Relaxed structures from a DFT study of the etch step (*Si)2(*SiCl)SiCl + HCl(g) → (*Si)2SiCl2 + *SiHCl (HCl breaking the Si-Si dimer bond; doped with P; P in place of a subsurface Si, two bonds from the site) on Si(100)-(2×1), with one Cl on each dimer atom

They can include metastable forms, forms that only their symmetry keeps from distorting, and reference structures, such as a clean host or a free molecule. Many lattices were held, and may come from another functional. Learned potentials proposed many of the starting structures, and made any amorphous part.

A slab (8 Cl, 16 H, 1 P and 55 Si atoms, net moment 1 μB), relaxed in r2SCAN+rVV10 with the first 32 atoms held:
80
Lattice="10.8715 0 0 0 10.8715 0 0 0 22.5" pbc="T T F"
H 0.805 0.805 6.004
H 6.24 0.804 6
H 1.913 1.913 6.004
H 7.35 1.914 6
H 3.523 3.523 6.004
H 8.958 3.522 6
H 4.63 4.63 6.004
H 10.068 4.632 6
H 0.804 6.24 6
H 6.241 6.241 6.004
H 1.914 7.35 6
H 7.348 7.348 6.004
H 3.522 8.958 6
H 8.959 8.959 6.004
H 4.632 10.068 6
H 10.066 10.066 6.004
Si 0 0 6.927
Si 5.436 0 6.927
Si 2.718 2.718 6.927
Si 8.154 2.718 6.927
Si 0 5.436 6.927
Si 5.436 5.436 6.927
Si 2.718 8.154 6.927
Si 8.154 8.154 6.927
Si 4.077 1.359 8.286
Si 9.513 1.359 8.286
Si 1.359 4.077 8.286
Si 6.795 4.077 8.286
Si 4.077 6.795 8.286
Si 9.513 6.795 8.286
Si 1.359 9.513 8.286
Si 6.795 9.513 8.286
Si 8.136 0.018 9.635
Si 5.468 2.698 9.64
Si 10.853 2.736 9.634
Si 8.174 5.403 9.64
Si 2.697 5.468 9.64
Si 0.018 8.136 9.634
Si 5.403 8.174 9.641
Si 2.736 10.854 9.634
Si 1.358 1.358 10.906
Si 4.069 4.069 10.906
Si 6.802 6.802 10.907
Si 9.514 9.513 10.906
Si 6.798 1.354 11.052
Si 9.518 4.073 11.052
Si 1.353 6.798 11.052
Si 4.073 9.518 11.053
Si 0 0 12.227
Si 2.715 2.716 12.226
P 5.435 5.436 12.167
Si 8.156 8.156 12.227
Si 5.435 0.001 12.439
Si 8.152 2.72 12.427
Si 10.87 5.436 12.439
Si 2.718 8.153 12.427
Si 6.706 4.166 13.626
Si 4.164 6.706 13.623
Si 9.573 1.299 13.7
Si 4.004 1.41 13.683
Si 1.409 4.006 13.683
Si 9.461 6.867 13.684
Si 6.866 9.463 13.683
Si 1.298 9.574 13.703
Si 4.917 3.223 14.84
Si 3.221 4.918 14.839
Si 7.647 5.956 14.841
Si 5.951 7.651 14.837
Si 2.21 0.505 14.9
Si 0.502 2.212 14.899
Si 10.367 8.662 14.899
Si 8.66 10.37 14.898
Cl 2.718 0.036 16.839
Cl 0.024 2.723 16.835
Cl 5.496 2.771 16.76
Cl 8.096 5.374 16.761
Cl 2.767 5.498 16.758
Cl 5.353 8.109 16.75
Cl 10.838 8.15 16.837
Cl 8.148 10.851 16.832

A slab (9 Cl, 17 H, 1 P and 55 Si atoms, net moment 1 μB), relaxed in r2SCAN+rVV10 with the first 32 atoms held:
82
Lattice="10.8715 0 0 0 10.8715 0 0 0 27.5" pbc="T T F"
H 0.805 0.805 6.004
H 6.24 0.804 6
H 1.913 1.913 6.004
H 7.35 1.914 6
H 3.523 3.523 6.004
H 8.958 3.522 6
H 4.63 4.63 6.004
H 10.068 4.632 6
H 0.804 6.24 6
H 6.241 6.241 6.004
H 1.914 7.35 6
H 7.348 7.348 6.004
H 3.522 8.958 6
H 8.959 8.959 6.004
H 4.632 10.068 6
H 10.066 10.066 6.004
Si 0 0 6.927
Si 5.436 0 6.927
Si 2.718 2.718 6.927
Si 8.154 2.718 6.927
Si 0 5.436 6.927
Si 5.436 5.436 6.927
Si 2.718 8.154 6.927
Si 8.154 8.154 6.927
Si 4.077 1.359 8.286
Si 9.513 1.359 8.286
Si 1.359 4.077 8.286
Si 6.795 4.077 8.286
Si 4.077 6.795 8.286
Si 9.513 6.795 8.286
Si 1.359 9.513 8.286
Si 6.795 9.513 8.286
Si 8.136 0.017 9.634
Si 5.47 2.696 9.641
Si 10.854 2.735 9.634
Si 8.176 5.401 9.64
Si 2.699 5.467 9.64
Si 0.019 8.134 9.634
Si 5.403 8.174 9.64
Si 2.737 10.853 9.634
Si 1.359 1.356 10.905
Si 4.071 4.068 10.907
Si 6.803 6.8 10.905
Si 9.514 9.512 10.905
Si 6.798 1.35 11.053
Si 9.52 4.073 11.054
Si 1.354 6.795 11.053
Si 4.075 9.517 11.053
Si 2.717 2.714 12.226
P 5.437 5.435 12.168
Si 8.156 8.153 12.225
Si 0.001 10.87 12.227
Si 8.154 2.716 12.425
Si 0.002 5.433 12.442
Si 2.72 8.149 12.426
Si 5.437 10.868 12.442
Si 6.71 4.164 13.623
Si 4.169 6.707 13.626
Si 9.575 1.296 13.701
Si 4.004 1.405 13.683
Si 1.409 3.999 13.686
Si 9.464 6.867 13.683
Si 6.87 9.459 13.685
Si 1.3 9.571 13.7
Si 4.919 3.22 14.832
Si 3.226 4.913 14.833
Si 7.654 5.95 14.84
Si 5.958 7.647 14.843
Si 2.212 0.499 14.901
Si 0.504 2.206 14.904
Si 10.373 8.658 14.9
Si 8.664 10.367 14.9
Cl 2.727 0.033 16.837
Cl 0.047 2.712 16.844
Cl 5.484 2.782 16.765
Cl 8.117 5.349 16.75
Cl 2.79 5.474 16.769
Cl 5.367 8.103 16.758
Cl 10.856 8.137 16.83
Cl 8.148 10.852 16.831
H 3.154 3.165 18.439
Cl 2.824 2.783 19.617

A slab (9 Cl, 17 H, 1 P and 55 Si atoms, net moment 1 μB), relaxed in r2SCAN+rVV10 with the first 32 atoms held:
82
Lattice="10.8715 0 0 0 10.8715 0 0 0 27.5" pbc="T T F"
H 0.805 0.805 6.004
H 6.24 0.804 6
H 1.913 1.913 6.004
H 7.35 1.914 6
H 3.523 3.523 6.004
H 8.958 3.522 6
H 4.63 4.63 6.004
H 10.068 4.632 6
H 0.804 6.24 6
H 6.241 6.241 6.004
H 1.914 7.35 6
H 7.348 7.348 6.004
H 3.522 8.958 6
H 8.959 8.959 6.004
H 4.632 10.068 6
H 10.066 10.066 6.004
Si 0 0 6.927
Si 5.436 0 6.927
Si 2.718 2.718 6.927
Si 8.154 2.718 6.927
Si 0 5.436 6.927
Si 5.436 5.436 6.927
Si 2.718 8.154 6.927
Si 8.154 8.154 6.927
Si 4.077 1.359 8.286
Si 9.513 1.359 8.286
Si 1.359 4.077 8.286
Si 6.795 4.077 8.286
Si 4.077 6.795 8.286
Si 9.513 6.795 8.286
Si 1.359 9.513 8.286
Si 6.795 9.513 8.286
Si 8.138 0.013 9.632
Si 5.465 2.698 9.641
Si 10.868 2.738 9.63
Si 8.171 5.409 9.639
Si 0.021 8.132 9.644
Si 5.4 8.163 9.635
Si 2.725 10.865 9.638
Si 2.696 5.469 9.651
Si 1.371 1.386 10.939
Si 4.069 4.068 10.922
Si 6.788 6.791 10.925
Si 9.513 9.512 10.915
Si 6.796 1.346 11.046
Si 9.555 4.103 11.029
Si 4.04 9.484 11.025
Si 1.353 6.794 11.08
Si 0.003 0.009 12.232
P 5.43 5.418 12.202
Si 8.152 8.144 12.238
Si 2.729 2.743 12.29
Si 8.205 2.731 12.356
Si 5.412 10.817 12.376
Si 0.001 5.446 12.484
Si 2.704 8.152 12.467
Si 3.998 1.304 13.646
Si 6.816 4.167 13.573
Si 9.574 1.334 13.672
Si 4.179 6.697 13.673
Si 9.465 6.9 13.733
Si 6.825 9.451 13.656
Si 1.249 9.577 13.74
Si 1.409 4.022 13.767
Si 5.222 2.929 14.734
H 4.159 3.995 14.734
Si 8.561 10.458 14.838
Si 2.195 0.49 14.925
Si 0.487 2.202 14.933
Si 7.662 5.955 14.865
Si 5.963 7.645 14.868
Si 10.243 8.774 14.942
Si 2.821 5.367 15.097
Cl 1.717 7.008 15.743
Cl 5.805 2.524 16.637
Cl 8.009 0.064 16.76
Cl 8.108 5.343 16.775
Cl 5.356 8.067 16.786
Cl 2.733 0.013 16.853
Cl 10.831 2.668 16.867
Cl 3.276 4.675 16.99
Cl 10.345 8.558 16.998

A slab (9 Cl, 17 H, 1 P and 55 Si atoms, net moment 1 μB), relaxed in r2SCAN+rVV10 with the first 32 atoms held:
82
Lattice="10.8715 0 0 0 10.8715 0 0 0 27.5" pbc="T T F"
H 0.805 0.805 6.004
H 6.24 0.804 6
H 1.913 1.913 6.004
H 7.35 1.914 6
H 3.523 3.523 6.004
H 8.958 3.522 6
H 4.63 4.63 6.004
H 10.068 4.632 6
H 0.804 6.24 6
H 6.241 6.241 6.004
H 1.914 7.35 6
H 7.348 7.348 6.004
H 3.522 8.958 6
H 8.959 8.959 6.004
H 4.632 10.068 6
H 10.066 10.066 6.004
Si 0 0 6.927
Si 5.436 0 6.927
Si 2.718 2.718 6.927
Si 8.154 2.718 6.927
Si 0 5.436 6.927
Si 5.436 5.436 6.927
Si 2.718 8.154 6.927
Si 8.154 8.154 6.927
Si 4.077 1.359 8.286
Si 9.513 1.359 8.286
Si 1.359 4.077 8.286
Si 6.795 4.077 8.286
Si 4.077 6.795 8.286
Si 9.513 6.795 8.286
Si 1.359 9.513 8.286
Si 6.795 9.513 8.286
Si 8.135 0.018 9.634
Si 5.469 2.697 9.64
Si 10.853 2.737 9.633
Si 8.174 5.403 9.64
Si 2.697 5.47 9.64
Si 0.018 8.135 9.633
Si 5.403 8.174 9.64
Si 2.737 10.853 9.634
Si 1.356 1.357 10.903
Si 4.069 4.07 10.904
Si 6.802 6.802 10.905
Si 9.513 9.512 10.904
Si 6.797 1.353 11.052
Si 9.518 4.074 11.052
Si 1.353 6.798 11.052
Si 4.075 9.518 11.052
Si 2.713 2.716 12.22
P 5.434 5.436 12.165
Si 8.155 8.156 12.224
Si -0.001 10.87 12.225
Si 8.153 2.718 12.424
Si 10.87 5.437 12.44
Si 2.718 8.153 12.425
Si 5.437 10.87 12.439
Si 6.708 4.166 13.621
Si 4.165 6.708 13.622
Si 9.572 1.296 13.698
Si 4 1.407 13.674
Si 1.407 4.002 13.68
Si 9.46 6.869 13.683
Si 6.869 9.461 13.683
Si 1.296 9.571 13.7
Si 4.913 3.222 14.822
Si 3.22 4.917 14.832
Si 7.648 5.955 14.838
Si 5.952 7.651 14.839
Si 2.208 0.503 14.893
Si 0.5 2.209 14.897
Si 10.367 8.661 14.9
Si 8.66 10.37 14.901
Cl 2.729 0.04 16.832
Cl 0.036 2.713 16.835
Cl 5.49 2.765 16.752
Cl 8.105 5.359 16.751
Cl 2.778 5.474 16.76
Cl 5.355 8.108 16.752
Cl 10.852 8.146 16.832
Cl 8.147 10.856 16.834
H 3.349 2.725 18.401
Cl 2.832 2.793 19.571

A slab (9 Cl, 17 H, 1 P and 55 Si atoms, net moment 1 μB), relaxed in r2SCAN+rVV10 with the first 32 atoms held:
82
Lattice="10.8715 0 0 0 10.8715 0 0 0 27.5" pbc="T T F"
H 0.805 0.805 6.004
H 6.24 0.804 6
H 1.913 1.913 6.004
H 7.35 1.914 6
H 3.523 3.523 6.004
H 8.958 3.522 6
H 4.63 4.63 6.004
H 10.068 4.632 6
H 0.804 6.24 6
H 6.241 6.241 6.004
H 1.914 7.35 6
H 7.348 7.348 6.004
H 3.522 8.958 6
H 8.959 8.959 6.004
H 4.632 10.068 6
H 10.066 10.066 6.004
Si 0 0 6.927
Si 5.436 0 6.927
Si 2.718 2.718 6.927
Si 8.154 2.718 6.927
Si 0 5.436 6.927
Si 5.436 5.436 6.927
Si 2.718 8.154 6.927
Si 8.154 8.154 6.927
Si 4.077 1.359 8.286
Si 9.513 1.359 8.286
Si 1.359 4.077 8.286
Si 6.795 4.077 8.286
Si 4.077 6.795 8.286
Si 9.513 6.795 8.286
Si 1.359 9.513 8.286
Si 6.795 9.513 8.286
Si 8.135 0.018 9.634
Si 5.469 2.697 9.64
Si 10.853 2.737 9.634
Si 8.174 5.403 9.64
Si 2.697 5.469 9.64
Si 0.018 8.135 9.634
Si 5.403 8.175 9.64
Si 2.737 10.853 9.634
Si 1.357 1.357 10.904
Si 4.069 4.07 10.904
Si 6.802 6.803 10.905
Si 9.513 9.513 10.904
Si 6.798 1.353 11.052
Si 9.518 4.074 11.052
Si 1.353 6.798 11.052
Si 4.074 9.518 11.053
Si 0 0 12.225
Si 2.715 2.716 12.223
P 5.436 5.436 12.163
Si 8.156 8.156 12.225
Si 5.437 -0.001 12.44
Si 8.153 2.718 12.425
Si -0.001 5.437 12.44
Si 2.718 8.153 12.425
Si 6.709 4.167 13.619
Si 4.167 6.709 13.62
Si 9.573 1.296 13.7
Si 4.002 1.407 13.68
Si 1.406 4.002 13.681
Si 9.462 6.869 13.683
Si 6.868 9.462 13.685
Si 1.297 9.573 13.699
Si 4.917 3.223 14.826
Si 3.223 4.916 14.826
Si 7.649 5.954 14.837
Si 5.955 7.648 14.839
Si 2.211 0.501 14.899
Si 0.502 2.208 14.9
Si 10.369 8.661 14.901
Si 8.66 10.37 14.902
Cl 2.732 0.022 16.831
Cl 0.025 2.722 16.835
Cl 5.491 2.785 16.756
Cl 8.089 5.364 16.755
Cl 2.783 5.488 16.758
Cl 5.369 8.084 16.76
Cl 10.856 8.146 16.832
Cl 8.143 10.856 16.833
H 4.965 5.031 18.452
Cl 5.317 5.323 19.649

A slab (9 Cl, 17 H, 1 P and 55 Si atoms, net moment 1 μB), relaxed in r2SCAN+rVV10 with the first 32 atoms held:
82
Lattice="10.8715 0 0 0 10.8715 0 0 0 27.5" pbc="T T F"
H 0.805 0.805 6.004
H 6.24 0.804 6
H 1.913 1.913 6.004
H 7.35 1.914 6
H 3.523 3.523 6.004
H 8.958 3.522 6
H 4.63 4.63 6.004
H 10.068 4.632 6
H 0.804 6.24 6
H 6.241 6.241 6.004
H 7.348 7.348 6.004
H 1.914 7.35 6
H 3.522 8.958 6
H 8.959 8.959 6.004
H 4.632 10.068 6
H 10.066 10.066 6.004
Si 0 0 6.927
Si 5.436 0 6.927
Si 2.718 2.718 6.927
Si 8.154 2.718 6.927
Si 0 5.436 6.927
Si 5.436 5.436 6.927
Si 2.718 8.154 6.927
Si 8.154 8.154 6.927
Si 4.077 1.359 8.286
Si 9.513 1.359 8.286
Si 1.359 4.077 8.286
Si 6.795 4.077 8.286
Si 4.077 6.795 8.286
Si 9.513 6.795 8.286
Si 1.359 9.513 8.286
Si 6.795 9.513 8.286
Si 8.14 0.013 9.631
Si 5.467 2.697 9.64
Si 10.868 2.739 9.628
Si 8.171 5.41 9.639
Si 2.696 5.47 9.65
Si 0.02 8.133 9.642
Si 5.401 8.162 9.634
Si 2.726 10.863 9.635
Si 1.371 1.383 10.929
Si 4.07 4.068 10.913
Si 6.786 6.791 10.922
Si 9.514 9.513 10.912
Si 6.8 1.349 11.042
Si 9.558 4.106 11.022
Si 4.041 9.485 11.02
Si 1.355 6.799 11.075
Si 0.004 0.01 12.228
P 5.427 5.419 12.197
Si 8.151 8.146 12.232
Si 2.731 2.738 12.273
Si 8.211 2.734 12.349
Si 5.414 10.818 12.367
Si 0.004 5.449 12.478
Si 2.704 8.156 12.463
Si 3.998 1.304 13.631
Si 6.819 4.167 13.561
Si 6.824 9.454 13.649
Si 9.576 1.337 13.667
Si 1.414 4.014 13.747
Si 4.176 6.703 13.666
Si 9.466 6.905 13.727
Si 1.249 9.579 13.737
Si 5.222 2.931 14.714
H 4.161 4 14.707
Si 8.555 10.467 14.833
Si 2.199 0.491 14.917
Si 0.493 2.204 14.924
Si 7.661 5.956 14.853
Si 5.963 7.647 14.859
Si 10.237 8.786 14.932
Si 2.819 5.362 15.078
Cl 1.63 6.941 15.721
Cl 5.795 2.517 16.618
Cl 2.744 0.021 16.845
Cl 8.009 0.082 16.754
Cl 8.101 5.342 16.764
Cl 5.357 8.074 16.778
Cl 10.855 2.688 16.858
Cl 3.327 4.71 16.97
Cl 10.349 8.59 16.989
